Relaxed structures from a DFT study of these cases:
- SiH3(NSi2H6) adsorbed on amorphous Si3N4 with 4.3 NH2 and 4.3 NH per nm²
- the reaction N-H* + SiH3(NSi2H6) → N-SiH2(NSi2H6)* + H2 on amorphous Si3N4 with 4.3 NH2 and 4.3 NH per nm²
- the reaction N-H* + SiH3(NSi2H6) → N-SiH3* + disilazane on amorphous Si3N4 with 4.3 NH2 and 4.3 NH per nm²

They can include metastable forms and reference structures, such as a clean host or a free molecule. Learned potentials proposed many of the starting structures, and made any amorphous part.

A slab (H37N47Si34), relaxed in r2SCAN+rVV10 with the first 39 atoms held:
118
Lattice="10.7284 0 0 0.5929 10.8538 0 0 0 30" pbc="T T F"
H 2.188 4.547 6
H 5.754 2.33 6.18
H 10.494 4.26 6.169
H 3.997 7.335 6.398
H 6.981 8.052 6.418
H 3.483 2.948 6.589
H 6.258 10.457 6.727
H 5.228 4.858 6.786
Si 1.007 4.578 6.898
H 1.956 8.568 7.009
H 10.335 1.802 7.178
N 3.734 6.919 7.282
Si 5.192 1.868 7.478
N 3.711 2.662 7.536
N 8.811 6.255 7.483
H 2.967 10.382 7.474
N 5.474 0.144 7.553
H 8.732 0.884 7.606
H 11.187 8.916 7.608
N 0.959 6.191 7.706
Si 7.428 7.49 7.714
N 8.138 0.096 7.828
Si 4.791 5.75 7.882
Si 2.231 7.385 7.867
N 10.335 8.554 8.019
N 1.193 3.546 8.276
Si 10.277 6.88 8.401
N 3.258 10.443 8.433
Si 10.619 2.415 8.501
N 6.178 6.616 8.522
Si 6.696 0.455 8.708
N 6.376 2.136 8.84
Si 2.89 3.427 8.774
Si 9.291 9.658 8.783
Si 8.696 4.95 8.914
N 7.897 8.588 8.904
N 9.094 3.269 8.985
N 3.942 4.813 9.137
N 2.371 7.853 9.543
Si 2.261 0.795 9.615
N 0.539 1.137 9.56
Si 3.487 9.261 9.63
Si 7.496 3.029 9.837
N 9.803 5.961 9.787
N 7.275 4.741 9.893
N 3.075 2.262 9.997
N 4.981 8.628 10.001
Si 6.64 8.917 10.041
Si 6.426 6.201 10.215
N 7.103 10.531 10.344
N 9.646 10.522 10.316
Si 3.925 5.097 10.823
N 3.426 10.56 10.807
Si 10.528 0.264 10.897
Si 1.964 7.074 11.105
N 7.04 7.588 11.098
N 5.013 6.288 11.24
N 2.302 5.348 11.284
Si 10.032 5.745 11.449
N 7.788 2.457 11.456
Si 8.425 10.339 11.511
Si 3.662 2.45 11.617
N 4.646 3.79 11.587
Si 4.702 7.946 11.617
N 0.965 9.678 11.611
N 10.522 4.109 11.821
N 11.11 7.05 11.766
N 3.034 7.998 12.142
N 4.742 1.268 12.238
N 10.49 1.355 12.268
Si 9.431 2.764 12.272
Si 4.378 10.706 12.262
Si 1.456 4.251 12.369
Si 10.637 8.576 12.428
N 8.96 8.864 12.372
Si 6.448 1.776 12.542
H 5.09 4.015 12.472
N 8.729 6.025 12.52
Si 7.917 7.511 12.547
N 2.234 2.706 12.583
N 5.265 9.279 12.586
Si 2.144 9.369 12.844
N 7.385 0.392 12.901
Si 1.277 1.404 13.227
H 8.565 5.32 13.23
N 2.943 10.836 13.314
H 5.748 9.114 13.463
H 7.842 10.669 13.719
N 6.185 2.881 13.824
H 4.106 5.731 13.841
N 9 3.183 13.904
N 0.86 8.815 13.879
N 1.505 4.968 13.97
H 0.99 5.841 14.023
N 7.037 7.647 14.034
H 6.926 3.452 14.2
H 6.402 6.892 14.277
H 8.55 2.423 14.404
H 9.839 3.404 14.43
H 5.413 2.735 14.455
H 0.975 8.158 14.637
H 1.138 4.329 14.671
N 0.803 1.866 14.829
H 7.628 7.821 14.838
H 10.781 1.299 15.207
Si 3.631 5.622 15.235
H 1.578 1.816 15.482
H 2.594 6.607 15.628
H 3.41 4.226 15.682
H 4.432 8.694 15.67
H 7.447 5.14 15.969
N 4.994 6.174 16.248
Si 6.228 5.125 16.83
Si 4.95 7.826 16.759
H 5.73 3.725 16.856
H 6.326 8.27 17.112
H 4.086 8.022 17.953
H 6.652 5.519 18.198

A slab (H37N47Si34), relaxed in r2SCAN+rVV10 with the first 39 atoms held:
118
Lattice="10.7284 0 0 0.5929 10.8538 0 0 0 30" pbc="T T F"
H 2.188 4.547 6
H 5.754 2.33 6.18
H 10.494 4.26 6.169
H 3.997 7.335 6.398
H 6.981 8.052 6.418
H 3.483 2.948 6.589
H 6.258 10.457 6.727
H 5.228 4.858 6.786
Si 1.007 4.578 6.898
H 1.956 8.568 7.009
H 10.335 1.802 7.178
N 3.734 6.919 7.282
Si 5.192 1.868 7.478
N 3.711 2.662 7.536
N 8.811 6.255 7.483
H 2.967 10.382 7.474
N 5.474 0.144 7.553
H 8.732 0.884 7.606
H 11.187 8.916 7.608
N 0.959 6.191 7.706
Si 7.428 7.49 7.714
N 8.138 0.096 7.828
Si 4.791 5.75 7.882
Si 2.231 7.385 7.867
N 10.335 8.554 8.019
N 1.193 3.546 8.276
Si 10.277 6.88 8.401
N 3.258 10.443 8.433
Si 10.619 2.415 8.501
N 6.178 6.616 8.522
Si 6.696 0.455 8.708
N 6.376 2.136 8.84
Si 2.89 3.427 8.774
Si 9.291 9.658 8.783
Si 8.696 4.95 8.914
N 7.897 8.588 8.904
N 9.094 3.269 8.985
N 3.942 4.813 9.137
N 2.371 7.853 9.543
Si 2.261 0.794 9.615
N 0.539 1.137 9.561
Si 3.487 9.261 9.63
Si 7.495 3.03 9.837
N 9.803 5.961 9.787
N 7.275 4.741 9.893
N 3.075 2.262 9.997
N 4.981 8.628 10.001
Si 6.64 8.917 10.042
Si 6.426 6.202 10.215
N 7.103 10.531 10.344
N 9.646 10.522 10.316
Si 3.925 5.097 10.823
N 3.426 10.56 10.807
Si 10.528 0.264 10.897
Si 1.964 7.074 11.105
N 7.04 7.588 11.098
N 5.013 6.288 11.24
N 2.302 5.348 11.284
Si 10.032 5.745 11.449
N 7.788 2.457 11.456
Si 8.425 10.339 11.511
Si 3.662 2.45 11.617
N 4.646 3.79 11.586
Si 4.702 7.946 11.617
N 0.965 9.678 11.612
N 10.522 4.109 11.822
N 11.11 7.05 11.766
N 3.034 7.998 12.142
N 4.742 1.268 12.238
N 10.491 1.355 12.268
Si 9.431 2.764 12.273
Si 4.378 10.706 12.263
Si 1.457 4.251 12.369
Si 10.637 8.576 12.428
N 8.96 8.864 12.373
Si 6.449 1.776 12.542
H 5.089 4.017 12.473
N 8.73 6.025 12.52
Si 7.917 7.511 12.548
N 2.234 2.706 12.583
N 5.265 9.279 12.586
Si 2.144 9.369 12.844
N 7.386 0.392 12.901
Si 1.277 1.404 13.227
H 8.564 5.319 13.229
N 2.943 10.836 13.315
H 5.747 9.114 13.464
H 7.843 10.669 13.719
N 6.182 2.878 13.826
H 4.101 5.731 13.838
N 8.999 3.182 13.903
N 0.86 8.814 13.879
N 1.506 4.968 13.97
H 0.992 5.842 14.021
N 7.037 7.645 14.034
H 6.919 3.451 14.208
H 6.402 6.891 14.277
H 8.548 2.422 14.402
H 9.837 3.402 14.432
H 5.405 2.732 14.45
H 0.975 8.158 14.638
H 1.135 4.33 14.67
N 0.803 1.867 14.829
H 7.627 7.821 14.838
H 10.781 1.3 15.207
Si 3.626 5.615 15.231
H 1.578 1.818 15.482
H 2.591 6.601 15.63
H 3.408 4.218 15.676
H 4.428 8.686 15.668
H 7.44 5.125 15.962
N 4.99 6.165 16.245
Si 6.223 5.115 16.827
Si 4.945 7.817 16.758
H 5.723 3.717 16.86
H 6.32 8.261 17.113
H 4.078 8.011 17.95
H 6.653 5.514 18.192

A slab (H37N47Si34), relaxed in r2SCAN+rVV10 with the first 39 atoms held:
118
Lattice="10.7284 0 0 0.5929 10.8538 0 0 0 30" pbc="T T F"
H 2.188 4.547 6
H 5.754 2.33 6.18
H 10.494 4.26 6.169
H 3.997 7.335 6.398
H 6.981 8.052 6.418
H 3.483 2.948 6.589
H 6.258 10.457 6.727
H 5.228 4.858 6.786
Si 1.007 4.578 6.898
H 1.956 8.568 7.009
H 10.335 1.802 7.178
N 3.734 6.919 7.282
Si 5.192 1.868 7.478
N 3.711 2.662 7.536
N 8.811 6.255 7.483
H 2.967 10.382 7.474
N 5.474 0.144 7.553
H 8.732 0.884 7.606
H 11.187 8.916 7.608
N 0.959 6.191 7.706
Si 7.428 7.49 7.714
N 8.138 0.096 7.828
Si 4.791 5.75 7.882
Si 2.231 7.385 7.867
N 10.335 8.554 8.019
N 1.193 3.546 8.276
Si 10.277 6.88 8.401
N 3.258 10.443 8.433
Si 10.619 2.415 8.501
N 6.178 6.616 8.522
Si 6.696 0.455 8.708
N 6.376 2.136 8.84
Si 2.89 3.427 8.774
Si 9.291 9.658 8.783
Si 8.696 4.95 8.914
N 7.897 8.588 8.904
N 9.094 3.269 8.985
N 3.942 4.813 9.137
N 2.371 7.853 9.543
Si 2.258 0.793 9.617
N 0.536 1.139 9.567
Si 3.486 9.261 9.63
Si 7.496 3.029 9.839
N 9.8 5.961 9.784
N 7.275 4.741 9.892
N 3.079 2.256 9.991
N 4.98 8.628 10.001
Si 6.64 8.917 10.041
Si 6.426 6.201 10.217
N 7.104 10.53 10.343
N 9.647 10.515 10.319
Si 3.923 5.094 10.824
N 3.416 10.556 10.813
Si 10.52 0.275 10.907
Si 1.97 7.058 11.097
N 7.038 7.592 11.103
N 5.014 6.284 11.247
N 2.295 5.339 11.266
Si 10.035 5.737 11.443
N 7.788 2.46 11.459
Si 8.424 10.334 11.513
Si 3.655 2.447 11.614
N 4.64 3.788 11.591
Si 4.705 7.944 11.617
N 0.951 9.695 11.643
N 0.384 7.046 11.746
N 10.525 4.109 11.816
N 3.033 7.992 12.135
N 4.737 1.266 12.237
N 10.479 1.362 12.28
Si 9.432 2.777 12.277
Si 4.372 10.706 12.269
Si 1.463 4.255 12.391
Si 10.639 8.556 12.413
N 8.965 8.86 12.385
Si 6.445 1.775 12.539
H 5.083 4.009 12.478
N 8.73 6.022 12.512
N 2.226 2.693 12.568
Si 7.919 7.507 12.552
N 5.254 9.277 12.593
Si 2.151 9.36 12.837
N 7.372 0.386 12.893
Si 1.272 1.408 13.236
H 8.578 5.321 13.228
N 2.934 10.829 13.327
H 5.759 9.118 13.459
H 7.844 10.68 13.725
N 6.187 2.872 13.823
N 9.012 3.211 13.911
N 0.886 8.722 13.887
N 1.56 4.945 13.966
N 7.038 7.638 14.038
H 1.08 5.816 14.134
H 6.929 3.441 14.199
H 6.415 6.879 14.286
H 5.408 2.735 14.447
H 9.84 3.524 14.408
H 1.096 7.907 14.45
H 8.6 2.458 14.454
H 1.406 4.294 14.726
H 10.004 10.717 14.666
N 0.829 1.878 14.84
H 7.609 7.87 14.841
H 10.676 1.518 15.179
H 1.54 1.673 15.531
H 9.681 8.547 15.762
Si 10.302 9.895 15.856
H 7.272 10.432 15.889
H 0.983 9.859 16.306
H 7.1 1.798 16.712
Si 7.26 0.35 17.025
N 9.502 10.741 17.191
H 6.469 0.059 18.246
H 0.247 1.241 18.175
Si 9.845 0.355 18.563
H 11.011 10.036 19.271
H 8.964 1.103 19.497

A slab (H37N47Si34), relaxed in r2SCAN+rVV10 with the first 39 atoms held:
118
Lattice="10.7284 0 0 0.5929 10.8538 0 0 0 30" pbc="T T F"
H 2.188 4.547 6
H 5.754 2.33 6.18
H 10.494 4.26 6.169
H 3.997 7.335 6.398
H 6.981 8.052 6.418
H 3.483 2.948 6.589
H 6.258 10.457 6.727
H 5.228 4.858 6.786
Si 1.007 4.578 6.898
H 1.956 8.568 7.009
H 10.335 1.802 7.178
N 3.734 6.919 7.282
Si 5.192 1.868 7.478
N 3.711 2.662 7.536
N 8.811 6.255 7.483
H 2.967 10.382 7.474
N 5.474 0.144 7.553
H 8.732 0.884 7.606
H 11.187 8.916 7.608
N 0.959 6.191 7.706
Si 7.428 7.49 7.714
N 8.138 0.096 7.828
Si 4.791 5.75 7.882
Si 2.231 7.385 7.867
N 10.335 8.554 8.019
N 1.193 3.546 8.276
Si 10.277 6.88 8.401
N 3.258 10.443 8.433
Si 10.619 2.415 8.501
N 6.178 6.616 8.522
Si 6.696 0.455 8.708
N 6.376 2.136 8.84
Si 2.89 3.427 8.774
Si 9.291 9.658 8.783
Si 8.696 4.95 8.914
N 7.897 8.588 8.904
N 9.094 3.269 8.985
N 3.942 4.813 9.137
N 2.371 7.853 9.543
Si 2.261 0.794 9.615
N 0.539 1.137 9.56
Si 3.486 9.261 9.63
Si 7.495 3.03 9.837
N 9.803 5.961 9.787
N 7.275 4.741 9.893
N 3.075 2.262 9.997
N 4.981 8.629 10.001
Si 6.64 8.917 10.042
Si 6.426 6.202 10.215
N 7.104 10.531 10.344
N 9.647 10.52 10.316
Si 3.925 5.097 10.823
N 3.425 10.56 10.807
Si 10.528 0.264 10.898
Si 1.964 7.074 11.106
N 7.041 7.589 11.098
N 5.013 6.288 11.241
N 2.302 5.349 11.284
Si 10.032 5.745 11.449
N 7.787 2.457 11.456
Si 8.426 10.338 11.511
Si 3.662 2.45 11.616
N 4.646 3.79 11.586
Si 4.702 7.946 11.617
N 0.966 9.679 11.614
N 10.522 4.11 11.822
N 11.11 7.051 11.767
N 3.034 7.999 12.143
N 4.743 1.267 12.233
N 10.49 1.356 12.269
Si 9.43 2.765 12.273
Si 4.379 10.706 12.261
Si 1.456 4.251 12.369
Si 10.638 8.577 12.43
N 8.961 8.863 12.373
Si 6.448 1.774 12.541
H 5.089 4.015 12.474
N 8.729 6.025 12.52
Si 7.917 7.511 12.548
N 2.235 2.707 12.583
N 5.266 9.28 12.585
Si 2.145 9.371 12.846
N 7.386 0.391 12.9
Si 1.277 1.405 13.227
H 8.562 5.317 13.228
N 2.945 10.839 13.316
H 5.748 9.115 13.464
H 7.844 10.668 13.719
N 6.174 2.869 13.828
H 4.101 5.726 13.839
N 8.995 3.182 13.904
N 0.861 8.815 13.881
N 1.505 4.968 13.971
H 0.991 5.842 14.022
N 7.037 7.646 14.035
H 6.908 3.44 14.219
H 6.402 6.891 14.277
H 8.543 2.423 14.402
H 5.395 2.711 14.449
H 9.832 3.403 14.432
H 0.977 8.158 14.639
H 1.133 4.33 14.669
N 0.802 1.869 14.828
H 7.627 7.821 14.839
H 10.78 1.302 15.206
Si 3.625 5.611 15.233
H 1.575 1.825 15.483
H 2.591 6.598 15.632
H 3.405 4.214 15.677
H 4.431 8.679 15.669
H 7.44 5.119 15.961
N 4.99 6.159 16.246
Si 6.223 5.109 16.826
Si 4.946 7.811 16.759
H 5.722 3.71 16.858
H 6.321 8.255 17.116
H 4.078 8.007 17.951
H 6.653 5.507 18.192

A slab (H37N47Si34), relaxed in r2SCAN+rVV10 with the first 39 atoms held:
118
Lattice="10.7284 0 0 0.5929 10.8538 0 0 0 30" pbc="T T F"
H 2.188 4.547 6
H 5.754 2.33 6.18
H 10.494 4.26 6.169
H 3.997 7.335 6.398
H 6.981 8.052 6.418
H 3.483 2.948 6.589
H 6.258 10.457 6.727
H 5.228 4.858 6.786
Si 1.007 4.578 6.898
H 1.956 8.568 7.009
H 10.335 1.802 7.178
N 3.734 6.919 7.282
Si 5.192 1.868 7.478
N 3.711 2.662 7.536
N 8.811 6.255 7.483
H 2.967 10.382 7.474
N 5.474 0.144 7.553
H 8.732 0.884 7.606
H 11.187 8.916 7.608
N 0.959 6.191 7.706
Si 7.428 7.49 7.714
N 8.138 0.096 7.828
Si 4.791 5.75 7.882
Si 2.231 7.385 7.867
N 10.335 8.554 8.019
N 1.193 3.546 8.276
Si 10.277 6.88 8.401
N 3.258 10.443 8.433
Si 10.619 2.415 8.501
N 6.178 6.616 8.522
Si 6.696 0.455 8.708
N 6.376 2.136 8.84
Si 2.89 3.427 8.774
Si 9.291 9.658 8.783
Si 8.696 4.95 8.914
N 7.897 8.588 8.904
N 9.094 3.269 8.985
N 3.942 4.813 9.137
N 2.371 7.853 9.543
Si 2.26 0.795 9.616
N 0.538 1.137 9.562
Si 3.484 9.261 9.629
Si 7.496 3.029 9.838
N 9.805 5.957 9.786
N 7.273 4.74 9.89
N 3.078 2.26 9.996
N 4.978 8.626 10
Si 6.637 8.917 10.038
Si 6.424 6.199 10.215
N 7.1 10.53 10.344
N 9.642 10.519 10.317
Si 3.918 5.098 10.822
N 3.424 10.559 10.808
Si 10.522 0.269 10.898
Si 1.962 7.068 11.099
N 7.036 7.59 11.095
N 5.013 6.283 11.249
N 2.291 5.346 11.264
Si 10.039 5.74 11.448
N 7.787 2.462 11.46
Si 8.421 10.336 11.512
Si 3.654 2.447 11.62
N 4.632 3.792 11.596
Si 4.699 7.944 11.614
N 0.961 9.685 11.613
N 10.532 4.113 11.84
N 11.108 7.054 11.758
N 3.032 7.992 12.14
N 4.74 1.268 12.239
N 10.478 1.355 12.272
Si 9.433 2.775 12.279
Si 4.376 10.705 12.263
Si 1.473 4.261 12.394
Si 10.634 8.575 12.42
N 8.956 8.86 12.377
Si 6.448 1.774 12.542
H 5.08 4.024 12.476
N 8.717 6.015 12.498
Si 7.915 7.504 12.54
N 2.224 2.692 12.579
N 5.261 9.277 12.587
Si 2.143 9.364 12.837
N 7.383 0.389 12.899
Si 1.269 1.398 13.224
H 8.59 5.326 13.23
N 2.941 10.829 13.317
H 5.755 9.119 13.459
H 7.849 10.67 13.722
N 6.191 2.858 13.84
N 9.004 3.197 13.915
N 0.862 8.797 13.874
N 1.635 4.986 13.952
H 1.314 5.94 14.037
N 7.022 7.621 14.028
H 6.905 3.476 14.19
H 6.354 6.881 14.211
H 8.552 2.438 14.416
H 5.362 2.792 14.406
H 9.856 3.407 14.429
H 0.983 8.084 14.579
H 1.35 4.423 14.743
N 0.787 1.841 14.83
H 7.61 7.725 14.846
H 10.748 1.281 15.183
H 9.703 6.342 15.164
H 1.55 1.758 15.492
H 3.128 7.481 15.756
H 9.677 9.346 16.323
Si 10.192 6.266 16.565
H 10.723 4.906 16.823
H 1.253 10.027 16.759
N 0.697 7.447 16.863
Si 2.394 7.091 16.988
Si 10.897 9.087 17.13
H 2.568 5.639 17.227
H 9.033 6.531 17.461
H 2.962 7.86 18.126
H 10.556 9.294 18.562

A slab (H37N47Si34), relaxed in r2SCAN+rVV10 with the first 39 atoms held:
118
Lattice="10.7284 0 0 0.5929 10.8538 0 0 0 30" pbc="T T F"
H 2.188 4.547 6
H 5.754 2.33 6.18
H 10.494 4.26 6.169
H 3.997 7.335 6.398
H 6.981 8.052 6.418
H 3.483 2.948 6.589
H 6.258 10.457 6.727
H 5.228 4.858 6.786
Si 1.007 4.578 6.898
H 1.956 8.568 7.009
H 10.335 1.802 7.178
N 3.734 6.919 7.282
Si 5.192 1.868 7.478
N 3.711 2.662 7.536
N 8.811 6.255 7.483
H 2.967 10.382 7.474
N 5.474 0.144 7.553
H 8.732 0.884 7.606
H 11.187 8.916 7.608
N 0.959 6.191 7.706
Si 7.428 7.49 7.714
N 8.138 0.096 7.828
Si 4.791 5.75 7.882
Si 2.231 7.385 7.867
N 10.335 8.554 8.019
N 1.193 3.546 8.276
Si 10.277 6.88 8.401
N 3.258 10.443 8.433
Si 10.619 2.415 8.501
N 6.178 6.616 8.522
Si 6.696 0.455 8.708
N 6.376 2.136 8.84
Si 2.89 3.427 8.774
Si 9.291 9.658 8.783
Si 8.696 4.95 8.914
N 7.897 8.588 8.904
N 9.094 3.269 8.985
N 3.942 4.813 9.137
N 2.371 7.853 9.543
Si 2.261 0.794 9.615
N 0.539 1.138 9.561
Si 3.486 9.261 9.629
Si 7.496 3.029 9.838
N 9.803 5.962 9.787
N 7.275 4.741 9.892
N 3.075 2.262 9.997
N 4.981 8.627 9.999
Si 6.639 8.918 10.041
Si 6.425 6.201 10.215
N 7.103 10.531 10.344
N 9.646 10.521 10.315
Si 3.923 5.097 10.822
N 3.426 10.559 10.807
Si 10.527 0.266 10.897
Si 1.965 7.073 11.106
N 7.037 7.59 11.1
N 5.012 6.287 11.241
N 2.3 5.348 11.283
Si 10.034 5.745 11.449
N 7.788 2.458 11.457
Si 8.426 10.338 11.51
Si 3.66 2.449 11.618
N 4.641 3.792 11.59
Si 4.704 7.946 11.616
N 0.966 9.68 11.611
N 10.524 4.11 11.822
N 11.111 7.051 11.767
N 3.035 7.999 12.141
N 4.742 1.267 12.235
N 10.487 1.357 12.268
Si 9.431 2.768 12.274
Si 4.378 10.706 12.261
Si 1.459 4.253 12.377
Si 10.638 8.577 12.427
N 8.962 8.863 12.37
Si 6.449 1.773 12.54
H 5.089 4.02 12.473
N 8.729 6.024 12.517
Si 7.92 7.51 12.547
N 2.233 2.704 12.584
N 5.265 9.28 12.584
Si 2.145 9.37 12.842
N 7.386 0.389 12.898
Si 1.274 1.402 13.226
H 8.571 5.318 13.229
N 2.944 10.837 13.314
H 5.767 9.123 13.451
H 7.852 10.671 13.722
N 6.181 2.861 13.83
N 8.998 3.195 13.903
H 4.178 5.852 13.938
N 0.86 8.817 13.878
N 1.523 4.96 13.974
N 7.048 7.654 14.038
H 0.998 5.824 14.052
H 6.892 3.474 14.197
H 6.395 6.921 14.295
H 8.528 2.448 14.405
H 5.375 2.755 14.425
H 9.839 3.403 14.431
H 0.976 8.156 14.632
H 1.199 4.312 14.686
N 0.794 1.851 14.831
H 7.627 7.857 14.843
H 10.756 1.293 15.189
Si 3.689 5.835 15.333
H 1.559 1.774 15.491
H 4.267 8.926 15.509
H 2.544 6.734 15.602
H 3.517 4.453 15.849
H 6.754 4.598 16.098
N 4.976 6.534 16.337
Si 4.873 8.229 16.672
H 6.229 8.781 16.925
Si 6.129 5.506 17.098
H 7.199 6.334 17.709
H 4.035 8.518 17.867
H 5.528 4.648 18.152

A slab (H30N46Si32), relaxed in r2SCAN+rVV10 with the first 39 atoms held:
108
Lattice="10.7284 0 0 0.5929 10.8538 0 0 0 30" pbc="T T F"
H 2.188 4.547 6
H 5.754 2.33 6.18
H 10.494 4.261 6.169
H 3.997 7.335 6.398
H 6.981 8.052 6.417
H 3.483 2.948 6.589
H 6.258 10.457 6.727
H 5.228 4.859 6.786
Si 1.007 4.577 6.898
H 1.956 8.568 7.009
H 10.335 1.802 7.178
N 3.734 6.919 7.282
Si 5.192 1.868 7.478
N 3.711 2.662 7.536
N 8.811 6.255 7.483
H 2.967 10.382 7.474
N 5.474 0.144 7.553
H 8.732 0.884 7.606
H 11.187 8.916 7.608
N 0.959 6.191 7.706
Si 7.428 7.49 7.714
N 8.138 0.096 7.828
Si 4.791 5.75 7.882
Si 2.231 7.385 7.867
N 10.335 8.554 8.019
N 1.193 3.546 8.275
Si 10.277 6.88 8.401
N 3.258 10.443 8.433
Si 10.619 2.415 8.501
N 6.178 6.616 8.522
Si 6.697 0.455 8.707
N 6.376 2.136 8.839
Si 2.889 3.427 8.774
Si 9.291 9.658 8.783
Si 8.696 4.95 8.914
N 7.897 8.588 8.904
N 9.094 3.269 8.985
N 3.942 4.813 9.137
N 2.371 7.853 9.543
Si 2.262 0.795 9.616
N 0.54 1.139 9.56
Si 3.485 9.26 9.629
Si 7.496 3.029 9.839
N 9.803 5.958 9.787
N 7.274 4.741 9.893
N 3.077 2.26 9.997
N 4.979 8.625 10.001
Si 6.638 8.916 10.04
Si 6.424 6.2 10.217
N 7.097 10.531 10.344
N 9.639 10.524 10.315
Si 3.915 5.098 10.823
N 3.426 10.558 10.81
Si 10.523 0.268 10.89
Si 1.962 7.065 11.093
N 7.039 7.59 11.1
N 5.011 6.284 11.249
N 2.288 5.346 11.261
N 7.786 2.458 11.459
Si 10.04 5.741 11.451
Si 8.418 10.348 11.51
Si 3.647 2.447 11.624
N 4.626 3.792 11.6
Si 4.696 7.943 11.616
N 0.97 9.673 11.577
N 11.107 7.063 11.742
N 10.531 4.112 11.836
N 3.027 7.991 12.139
N 4.734 1.269 12.247
N 10.473 1.347 12.27
Si 9.433 2.774 12.277
Si 4.375 10.704 12.267
Si 1.471 4.266 12.403
Si 10.631 8.582 12.39
N 8.958 8.871 12.376
Si 6.443 1.779 12.546
H 5.072 4.025 12.481
N 8.731 6.028 12.515
Si 7.919 7.511 12.547
N 2.215 2.689 12.579
N 5.255 9.274 12.592
Si 2.14 9.367 12.817
N 7.377 0.392 12.902
Si 1.26 1.398 13.227
H 8.597 5.335 13.243
N 2.929 10.824 13.318
H 5.768 9.117 13.454
H 7.827 10.666 13.717
N 6.19 2.868 13.837
N 9.005 3.203 13.908
N 1.636 4.995 13.944
N 0.859 8.779 13.859
N 7.038 7.648 14.037
H 1.443 5.979 14.064
H 6.912 3.478 14.187
H 6.37 6.916 14.247
H 8.57 2.451 14.431
H 5.37 2.796 14.415
H 9.843 3.467 14.418
N 0.777 1.825 14.832
H 1.411 4.46 14.769
H 7.634 7.778 14.846
H 10.7 1.316 15.174
H 1.523 1.707 15.508
Si 0.571 8.52 15.512
H 9.837 8.316 15.723
H 1.261 7.324 16.077
H 0.99 9.684 16.341

A molecule (H7NSi2), relaxed in r2SCAN+rVV10:
10
H7NSi2
H -0.197 0.135 -1.622
Si -0.388 -1.512 0.034
N -0.038 0.041 -0.628
Si 0.411 1.492 0.185
H -1.83 -1.861 -0.055
H 0.365 -2.576 -0.677
H 0.011 -1.48 1.46
H -0.72 2.443 0.355
H 0.916 1.118 1.526
H 1.47 2.198 -0.579

A slab (H30N46Si32), relaxed in r2SCAN+rVV10 with the first 39 atoms held:
108
Lattice="10.7284 0 0 0.5929 10.8538 0 0 0 30" pbc="T T F"
H 2.188 4.547 6
H 5.754 2.33 6.18
H 10.494 4.26 6.169
H 3.997 7.335 6.398
H 6.981 8.052 6.418
H 3.483 2.948 6.589
H 6.258 10.457 6.727
H 5.228 4.858 6.786
Si 1.007 4.578 6.898
H 1.956 8.568 7.009
H 10.335 1.802 7.178
N 3.734 6.919 7.282
Si 5.192 1.868 7.478
N 3.711 2.662 7.536
N 8.811 6.255 7.483
H 2.967 10.382 7.474
N 5.474 0.144 7.553
H 8.732 0.884 7.606
H 11.187 8.916 7.608
N 0.959 6.191 7.706
Si 7.428 7.49 7.714
N 8.138 0.096 7.828
Si 4.791 5.75 7.882
Si 2.231 7.385 7.867
N 10.335 8.554 8.019
N 1.193 3.546 8.275
Si 10.277 6.88 8.401
N 3.258 10.443 8.433
Si 10.619 2.415 8.501
N 6.178 6.616 8.522
Si 6.696 0.455 8.708
N 6.376 2.136 8.839
Si 2.89 3.427 8.774
Si 9.291 9.658 8.783
Si 8.696 4.95 8.914
N 7.897 8.588 8.904
N 9.094 3.269 8.985
N 3.942 4.813 9.137
N 2.371 7.853 9.543
Si 2.262 0.795 9.616
N 0.539 1.138 9.56
Si 3.485 9.26 9.629
Si 7.495 3.029 9.838
N 9.803 5.958 9.787
N 7.274 4.741 9.892
N 3.077 2.261 9.997
N 4.979 8.625 10.001
Si 6.638 8.916 10.04
Si 6.424 6.2 10.217
N 7.097 10.531 10.344
N 9.64 10.523 10.315
Si 3.915 5.098 10.823
N 3.426 10.559 10.809
Si 10.522 0.268 10.89
Si 1.961 7.065 11.093
N 7.04 7.59 11.1
N 5.012 6.284 11.249
N 2.288 5.346 11.261
Si 10.04 5.741 11.45
N 7.784 2.459 11.459
Si 8.418 10.346 11.511
Si 3.646 2.447 11.625
N 4.625 3.793 11.601
Si 4.696 7.944 11.616
N 0.97 9.674 11.578
N 11.107 7.062 11.743
N 10.531 4.112 11.832
N 3.028 7.992 12.138
N 4.735 1.269 12.246
N 10.471 1.348 12.268
Si 9.432 2.775 12.275
Si 4.376 10.705 12.266
Si 1.469 4.266 12.403
Si 10.633 8.582 12.393
N 8.959 8.871 12.378
Si 6.444 1.779 12.545
H 5.07 4.029 12.48
N 8.73 6.026 12.513
Si 7.921 7.511 12.547
N 2.215 2.689 12.582
N 5.257 9.276 12.59
Si 2.142 9.368 12.817
N 7.378 0.392 12.901
Si 1.259 1.396 13.228
H 8.599 5.333 13.242
N 2.931 10.824 13.319
H 5.765 9.117 13.454
H 7.834 10.67 13.719
N 6.193 2.858 13.845
N 9.005 3.211 13.904
N 1.626 4.99 13.947
N 0.863 8.78 13.86
N 7.041 7.648 14.039
H 1.41 5.967 14.08
H 6.899 3.492 14.18
H 6.384 6.908 14.256
H 8.559 2.469 14.433
H 5.356 2.809 14.401
H 9.842 3.477 14.414
N 0.77 1.811 14.834
H 1.426 4.439 14.768
H 7.639 7.791 14.844
H 10.667 1.328 15.152
H 1.498 1.651 15.52
Si 0.605 8.51 15.516
H 9.888 8.218 15.741
H 1.371 7.358 16.073
H 0.965 9.697 16.341
